Relaxed crystal structures

Al2IrO6 (P-31c), relaxed in r2SCAN:
{"group": "P-31c", "cell": {"a": 4.825, "c": 8.394}, "sites": [["Al", "2b", 0, 0, 0], ["Al", "2c", "1/3", "2/3", 0.25], ["Ir", "2d", "2/3", "1/3", 0.25], ["O", "12i", 0.3308, -0.0073, 0.1278]]}

Ga2IrO6 (P312), relaxed in r2SCAN:
{"group": "P312", "cell": {"a": 4.968, "c": 4.268}, "sites": [["Ga", "1a", 0, 0, 0], ["Ga", "1d", "1/3", "2/3", 0.5], ["Ir", "1f", "2/3", "1/3", 0.5], ["O", "6l", 0.3425, 0.0044, 0.2555]]}

In2IrO6 (P312), relaxed in r2SCAN:
{"group": "P312", "cell": {"a": 5.3, "c": 4.506}, "sites": [["In", "1a", 0, 0, 0], ["In", "1d", "1/3", "2/3", 0.5], ["Ir", "1f", "2/3", "1/3", 0.5], ["O", "6l", 0.3638, 0.0291, 0.2616]]}

Ga2IrO6 (P21212), relaxed in r2SCAN:
{"group": "P2_12_12", "cell": {"a": 4.937, "b": 4.324, "c": 17.173}, "sites": [["Ir", "2a", 0, 0, 0.1257], ["Ir", "2b", 0.5, 0, 0.3763], ["Ga", "2a", 0, 0, 0.2907], ["Ga", "2a", 0, 0, 0.7927], ["Ga", "2b", 0.5, 0, 0.5499], ["Ga", "2b", 0.5, 0, 0.0311], ["O", "4c", 0.3268, 0.2397, 0.1219], ["O", "4c", 0.839, 0.2452, 0.2068], ["O", "4c", 0.8254, 0.238, 0.045], ["O", "4c", 0.827, 0.2442, 0.3719], ["O", "4c", 0.3428, 0.2344, 0.4592], ["O", "4c", 0.3336, 0.243, 0.2941]]}

Al2IrO6 (C2), relaxed in r2SCAN:
{"group": "C2", "cell": {"a": 4.803, "b": 24.975, "c": 4.248, "beta": 89.95}, "sites": [["Ir", "2a", 0, 0, 0], ["Ir", "2a", 0, 0.6674, 0], ["Ir", "2b", 0, 0.332, 0.5], ["Al", "2a", 0, 0.1104, 0], ["Al", "2a", 0, 0.7833, 0], ["Al", "2a", 0, 0.4383, 0], ["Al", "2b", 0, 0.8947, 0.5], ["Al", "2b", 0, 0.5549, 0.5], ["Al", "2b", 0, 0.2171, 0.5], ["O", "4c", 0.3378, 0.9979, 0.2408], ["O", "4c", 0.8334, 0.0562, 0.2449], ["O", "4c", 0.822, 0.9444, 0.2407], ["O", "4c", 0.3382, 0.6646, 0.2441], ["O", "4c", 0.8357, 0.7246, 0.2365], ["O", "4c", 0.8282, 0.6107, 0.2433], ["O", "4c", 0.3387, 0.3362, 0.2587], ["O", "4c", 0.8233, 0.3884, 0.2602], ["O", "4c", 0.8357, 0.2756, 0.2624]]}

Ga2IrO6 (C2), relaxed in r2SCAN:
{"group": "C2", "cell": {"a": 4.925, "b": 25.701, "c": 4.35, "beta": 89.87}, "sites": [["Ir", "2a", 0, 0, 0], ["Ir", "2a", 0, 0.6675, 0], ["Ir", "2b", 0, 0.3309, 0.5], ["Ga", "2a", 0, 0.11, 0], ["Ga", "2a", 0, 0.7842, 0], ["Ga", "2a", 0, 0.436, 0], ["Ga", "2b", 0, 0.8961, 0.5], ["Ga", "2b", 0, 0.5544, 0.5], ["Ga", "2b", 0, 0.2156, 0.5], ["O", "4c", 0.3263, 0.9974, 0.239], ["O", "4c", 0.8382, 0.0542, 0.2449], ["O", "4c", 0.8246, 0.9463, 0.2375], ["O", "4c", 0.3267, 0.6642, 0.2436], ["O", "4c", 0.8421, 0.7229, 0.2333], ["O", "4c", 0.8334, 0.6126, 0.2428], ["O", "4c", 0.3278, 0.3362, 0.2601], ["O", "4c", 0.8262, 0.3855, 0.2631], ["O", "4c", 0.8423, 0.2764, 0.2653]]}

Ga2IrO6 (C2), relaxed in HSE06:
{"group": "C2", "cell": {"a": 4.911, "b": 25.602, "c": 4.38, "beta": 89.85}, "sites": [["Ir", "2a", 0, 0, 0], ["Ir", "2a", 0, 0.6678, 0], ["Ir", "2b", 0, 0.3307, 0.5], ["Ga", "2a", 0, 0.1101, 0], ["Ga", "2a", 0, 0.785, 0], ["Ga", "2a", 0, 0.4355, 0], ["Ga", "2b", 0, 0.8963, 0.5], ["Ga", "2b", 0, 0.5547, 0.5], ["Ga", "2b", 0, 0.2149, 0.5], ["O", "4c", 0.3227, 0.9975, 0.237], ["O", "4c", 0.8384, 0.0539, 0.2422], ["O", "4c", 0.8255, 0.9463, 0.2333], ["O", "4c", 0.3251, 0.6643, 0.2418], ["O", "4c", 0.8429, 0.7227, 0.2288], ["O", "4c", 0.835, 0.6133, 0.2399], ["O", "4c", 0.3256, 0.3362, 0.2613], ["O", "4c", 0.8276, 0.3851, 0.2671], ["O", "4c", 0.8428, 0.2766, 0.2701]]}

Ga2IrO6 (P321), relaxed in r2SCAN:
{"group": "P321", "cell": {"a": 8.475, "c": 4.418}, "sites": [["Ir", "1a", 0, 0, 0], ["Ir", "2d", "1/3", "2/3", 0.5044], ["Ga", "3e", 0.3622, 0, 0], ["Ga", "3f", 0.6978, 0, 0.5], ["O", "6g", 0.2197, 0.0964, 0.2326], ["O", "6g", 0.4233, 0.5373, 0.7406], ["O", "6g", 0.2278, 0.7803, 0.2671]]}
